Relaxed structures from a DFT study of SiBr2Cl adsorbed on Si-terminated TiSi(210) (axes b < c < a)

They can include metastable forms and reference structures, such as a clean host or a free molecule. Learned potentials proposed many of the starting structures, and made any amorphous part.

A slab (Br2ClSi33Ti32), relaxed in rev-vdW-DF2 with the first 36 atoms held:
68
Lattice="10.9641 0 0 -4.5495 8.8918 0 0 0 25" pbc="T T F"
Si -0.157 1.901 6
Si 4.657 3.206 6
Si -2.432 6.347 6
Si 2.382 7.652 6
Ti 2.087 3.151 6.142
Ti 6.984 4.295 6.142
Ti -0.188 7.597 6.142
Ti 4.709 8.741 6.142
Ti 1.447 0.019 6.636
Ti 6.344 1.162 6.636
Ti -0.828 4.465 6.636
Ti 4.069 5.608 6.636
Si 3.774 1.107 6.778
Si 8.588 2.413 6.778
Si 1.499 5.553 6.778
Si 6.313 6.859 6.778
Si 8.401 0.67 8.426
Si 2.251 1.975 8.426
Si 6.126 5.116 8.426
Si -0.024 6.421 8.426
Ti -0.319 1.92 8.568
Ti 4.578 3.064 8.568
Ti -2.594 6.366 8.568
Ti 2.303 7.51 8.568
Ti 7.73 3.234 9.062
Ti 1.663 4.377 9.062
Ti 5.455 7.68 9.062
Ti -0.612 8.823 9.062
Si 6.182 1.181 9.204
Si -0.907 4.322 9.204
Si 3.907 5.627 9.204
Si -3.182 8.768 9.204
Si -0.155 0.744 10.852
Si 3.72 3.885 10.852
Si -2.43 5.19 10.852
Si 1.445 8.331 10.852
Ti 8.235 0.702 11.027
Ti 2.167 1.827 11.033
Ti 5.958 5.132 11.044
Ti -0.104 6.277 11.027
Ti 5.329 2.012 11.515
Ti -0.744 3.146 11.501
Ti 3.05 6.445 11.488
Ti -3.01 7.583 11.49
Si 1.517 4.353 11.617
Si -0.756 8.808 11.62
Si 7.633 3.13 11.689
Si 5.367 7.566 11.656
Ti 1.299 8.388 13.346
Ti -0.228 0.641 13.364
Ti 3.587 3.952 13.351
Ti -2.484 5.113 13.355
Si 3.864 8.367 13.399
Si 1.313 2.746 13.518
Si 6.177 3.949 13.546
Si -0.957 7.188 13.506
Ti 2.934 0.839 13.773
Ti 0.656 5.284 13.755
Ti 5.572 6.395 13.937
Ti 7.876 1.893 13.963
Si -0.917 3.245 14.147
Si 2.911 6.322 14.143
Si -3.177 7.645 14.132
Si 5.202 1.875 14.181
Si 10.29 0.431 15.805
Br 8.063 1.224 16.525
Br 5.368 6.999 16.567
Cl 0.456 1.147 17.422

A slab (Br2ClSi33Ti32), relaxed in rev-vdW-DF2 with the first 36 atoms held:
68
Lattice="10.9641 0 0 -4.5495 8.8918 0 0 0 25" pbc="T T F"
Si -0.157 1.901 6
Si 4.657 3.206 6
Si -2.432 6.347 6
Si 2.382 7.652 6
Ti 2.087 3.151 6.142
Ti 6.984 4.295 6.142
Ti -0.188 7.597 6.142
Ti 4.709 8.741 6.142
Ti 1.447 0.019 6.636
Ti 6.344 1.162 6.636
Ti -0.828 4.465 6.636
Ti 4.069 5.608 6.636
Si 3.774 1.107 6.778
Si 8.588 2.413 6.778
Si 1.499 5.553 6.778
Si 6.313 6.859 6.778
Si 8.401 0.67 8.426
Si 2.251 1.975 8.426
Si 6.126 5.116 8.426
Si -0.024 6.421 8.426
Ti -0.319 1.92 8.568
Ti 4.578 3.064 8.568
Ti -2.594 6.366 8.568
Ti 2.303 7.51 8.568
Ti 7.73 3.234 9.062
Ti 1.663 4.377 9.062
Ti 5.455 7.68 9.062
Ti -0.612 8.823 9.062
Si 6.182 1.181 9.204
Si -0.907 4.322 9.204
Si 3.907 5.627 9.204
Si -3.182 8.768 9.204
Si -0.155 0.744 10.852
Si 3.72 3.885 10.852
Si -2.43 5.19 10.852
Si 1.445 8.331 10.852
Ti 8.233 0.685 11.045
Ti 2.171 1.832 11.027
Ti 5.961 5.149 11.027
Ti -0.108 6.273 11.033
Ti 5.325 1.998 11.487
Ti -0.734 3.137 11.491
Ti 3.055 6.459 11.516
Ti -3.019 7.592 11.5
Si 1.518 4.363 11.621
Si -0.758 8.799 11.618
Si 7.643 3.119 11.655
Si 5.359 7.576 11.691
Ti 3.573 3.942 13.346
Ti -0.21 0.668 13.356
Si 6.137 3.919 13.388
Ti -2.505 5.09 13.356
Ti 1.314 8.399 13.352
Si 1.315 2.743 13.506
Si -0.959 7.193 13.516
Si 3.904 8.396 13.549
Ti 2.931 0.841 13.755
Ti 0.66 5.286 13.777
Ti 7.846 1.954 13.942
Ti 5.608 6.334 13.968
Si 5.185 1.877 14.143
Si -0.905 3.204 14.137
Si -3.189 7.694 14.145
Si 2.932 6.32 14.186
Si 7.934 4.929 15.78
Cl 5.857 5.637 16.383
Br 7.6 2.603 16.566
Br -1.845 5.771 17.531

A slab (Br2ClSi33Ti32), relaxed in rev-vdW-DF2 with the first 36 atoms held:
68
Lattice="10.9641 0 0 -4.5495 8.8918 0 0 0 25" pbc="T T F"
Si -0.157 1.901 6
Si 4.657 3.206 6
Si -2.432 6.347 6
Si 2.382 7.652 6
Ti 2.087 3.151 6.142
Ti 6.984 4.295 6.142
Ti -0.188 7.597 6.142
Ti 4.709 8.741 6.142
Ti 1.447 0.019 6.636
Ti 6.344 1.162 6.636
Ti -0.828 4.465 6.636
Ti 4.069 5.608 6.636
Si 3.774 1.107 6.778
Si 8.588 2.413 6.778
Si 1.499 5.553 6.778
Si 6.313 6.859 6.778
Si 8.401 0.67 8.426
Si 2.251 1.975 8.426
Si 6.126 5.116 8.426
Si -0.024 6.421 8.426
Ti -0.319 1.92 8.568
Ti 4.578 3.064 8.568
Ti -2.594 6.366 8.568
Ti 2.303 7.51 8.568
Ti 7.73 3.234 9.062
Ti 1.663 4.377 9.062
Ti 5.455 7.68 9.062
Ti -0.612 8.823 9.062
Si 6.182 1.181 9.204
Si -0.907 4.322 9.204
Si 3.907 5.627 9.204
Si -3.182 8.768 9.204
Si -0.155 0.744 10.852
Si 3.72 3.885 10.852
Si -2.43 5.19 10.852
Si 1.445 8.331 10.852
Ti 8.231 0.688 11.032
Ti 2.165 1.832 11.044
Ti 5.962 5.135 11.026
Ti -0.093 6.269 11.026
Ti 5.323 2.012 11.491
Ti -0.73 3.142 11.514
Ti 3.051 6.445 11.503
Ti -3.02 7.593 11.485
Si 7.634 3.127 11.622
Si 5.35 7.577 11.62
Si 1.522 4.361 11.691
Si -0.758 8.82 11.652
Ti -2.472 5.042 13.346
Ti -0.183 0.601 13.352
Ti 3.624 3.893 13.358
Si -0.988 7.127 13.39
Ti 1.313 8.338 13.358
Si 6.203 3.914 13.507
Si 3.924 8.351 13.517
Si 1.338 2.697 13.553
Ti 7.879 1.89 13.775
Ti 5.594 6.332 13.755
Ti 2.974 0.768 13.944
Ti 0.658 5.28 13.968
Si 5.272 1.852 14.129
Si -3.208 7.557 14.139
Si -0.918 3.126 14.182
Si 3.019 6.258 14.152
Si 0.797 8.15 15.781
Cl 3.383 0.204 16.424
Br 0.184 5.872 16.524
Br 2.116 8.777 17.528

A slab (Br2ClSi33Ti32), relaxed in rev-vdW-DF2 with the first 36 atoms held:
68
Lattice="10.9641 0 0 -4.5495 8.8918 0 0 0 25" pbc="T T F"
Si -0.157 1.901 6
Si 4.657 3.206 6
Si -2.432 6.347 6
Si 2.382 7.652 6
Ti 2.087 3.151 6.142
Ti 6.984 4.295 6.142
Ti -0.188 7.597 6.142
Ti 4.709 8.741 6.142
Ti 1.447 0.019 6.636
Ti 6.344 1.162 6.636
Ti -0.828 4.465 6.636
Ti 4.069 5.608 6.636
Si 3.774 1.107 6.778
Si 8.588 2.413 6.778
Si 1.499 5.553 6.778
Si 6.313 6.859 6.778
Si 8.401 0.67 8.426
Si 2.251 1.975 8.426
Si 6.126 5.116 8.426
Si -0.024 6.421 8.426
Ti -0.319 1.92 8.568
Ti 4.578 3.064 8.568
Ti -2.594 6.366 8.568
Ti 2.303 7.51 8.568
Ti 7.73 3.234 9.062
Ti 1.663 4.377 9.062
Ti 5.455 7.68 9.062
Ti -0.612 8.823 9.062
Si 6.182 1.181 9.204
Si -0.907 4.322 9.204
Si 3.907 5.627 9.204
Si -3.182 8.768 9.204
Si -0.155 0.744 10.852
Si 3.72 3.885 10.852
Si -2.43 5.19 10.852
Si 1.445 8.331 10.852
Ti 8.238 0.681 11.034
Ti 2.166 1.841 11.042
Ti 5.964 5.144 11.036
Ti -0.11 6.275 11.014
Ti 5.317 1.993 11.483
Ti -0.732 3.144 11.488
Ti 3.061 6.47 11.497
Ti -3.013 7.587 11.495
Si 7.639 3.11 11.649
Si -0.759 8.799 11.614
Si 1.513 4.39 11.686
Si 5.366 7.573 11.676
Ti -2.489 5.07 13.35
Ti 1.327 8.404 13.349
Ti -0.196 0.652 13.355
Ti 3.589 3.93 13.354
Si 6.136 3.915 13.399
Si 1.329 2.732 13.515
Si -0.949 7.178 13.476
Si 3.918 8.4 13.536
Ti 2.926 0.821 13.757
Ti 7.836 1.942 13.922
Ti 5.595 6.333 13.937
Si 5.174 1.866 14.134
Si -0.917 3.128 14.103
Ti 0.656 5.269 14.068
Si 2.971 6.325 14.132
Si -3.183 7.652 14.144
Si 7.694 4.584 15.601
Cl 7.526 2.513 16.432
Br 0.49 5.362 16.482
Br 5.687 5.552 16.526

A slab (Br2ClSi33Ti32), relaxed in rev-vdW-DF2 with the first 36 atoms held:
68
Lattice="10.9641 0 0 -4.5495 8.8918 0 0 0 25" pbc="T T F"
Si -0.157 1.901 6
Si 4.657 3.206 6
Si -2.432 6.347 6
Si 2.382 7.652 6
Ti 2.087 3.151 6.142
Ti 6.984 4.295 6.142
Ti -0.188 7.597 6.142
Ti 4.709 8.741 6.142
Ti 1.447 0.019 6.636
Ti 6.344 1.162 6.636
Ti -0.828 4.465 6.636
Ti 4.069 5.608 6.636
Si 3.774 1.107 6.778
Si 8.588 2.413 6.778
Si 1.499 5.553 6.778
Si 6.313 6.859 6.778
Si 8.401 0.67 8.426
Si 2.251 1.975 8.426
Si 6.126 5.116 8.426
Si -0.024 6.421 8.426
Ti -0.319 1.92 8.568
Ti 4.578 3.064 8.568
Ti -2.594 6.366 8.568
Ti 2.303 7.51 8.568
Ti 7.73 3.234 9.062
Ti 1.663 4.377 9.062
Ti 5.455 7.68 9.062
Ti -0.612 8.823 9.062
Si 6.182 1.181 9.204
Si -0.907 4.322 9.204
Si 3.907 5.627 9.204
Si -3.182 8.768 9.204
Si -0.155 0.744 10.852
Si 3.72 3.885 10.852
Si -2.43 5.19 10.852
Si 1.445 8.331 10.852
Ti 8.231 0.689 11.03
Ti 2.175 1.83 11.036
Ti 5.962 5.137 11.045
Ti -0.107 6.268 11.027
Ti -0.726 3.139 11.449
Ti 5.326 1.998 11.509
Ti 3.048 6.458 11.519
Ti -3.014 7.59 11.498
Si 5.353 7.58 11.636
Si -0.752 8.795 11.621
Si 7.636 3.12 11.667
Si 1.518 4.377 11.672
Ti -0.183 0.629 13.34
Ti 3.606 3.93 13.36
Ti -2.494 5.07 13.358
Ti 1.32 8.383 13.356
Si 1.353 2.718 13.507
Si 6.167 3.922 13.506
Si -0.952 7.165 13.489
Si 3.91 8.381 13.523
Ti 2.949 0.813 13.772
Ti 5.604 6.358 13.797
Ti 7.865 1.925 13.944
Si -0.897 3.117 14
Ti 0.652 5.249 13.967
Si 5.211 1.857 14.182
Si 2.972 6.301 14.202
Si -3.185 7.641 14.155
Si -2.39 4.824 15.837
Br 8.027 2.527 16.597
Br -0.036 5.146 16.582
Cl 7.609 5.806 17.43
